Relaxed structures: F-43m InSb(110) on F-43m CdTe(110)

1 cell of InSb(110) on 1 of CdTe(110), with [1-10] along [1-10]; the film is strained by +0.0% and +0.0% in the plane and +0.0% along its normal. The learned potential PET-MAD placed the film on the substrate, for up to three pairs of terminations. DFT then relaxed up to 6 Å on each side of the interface, with the rest of the substrate held and the rest of the film rigid, and the same atoms of each slab alone.

The strained slab of F-43m InSb(110) alone (10 In and 10 Sb atoms), relaxed in r2SCAN+rVV10:
20
Lattice="4.6152 0 0 0 6.5269 0 0 0 34.56" pbc="T T F"
Sb 4.59 4.918 6.618
In 2.282 3.547 7.448
In 4.592 6.273 9.122
Sb 2.284 1.394 9.234
In 2.282 3.079 11.508
Sb 4.589 4.711 11.508
Sb 2.282 1.448 13.817
In 4.589 6.343 13.817
In 2.282 3.079 16.126
Sb 4.589 4.711 16.126
Sb 2.282 1.448 18.434
In 4.589 6.343 18.434
In 2.282 3.079 20.743
Sb 4.589 4.711 20.743
Sb 2.282 1.448 23.052
In 4.589 6.343 23.052
Sb 4.594 4.664 25.327
In 2.289 3.025 25.421
In 4.586 0.291 27.101
Sb 2.278 1.653 27.922
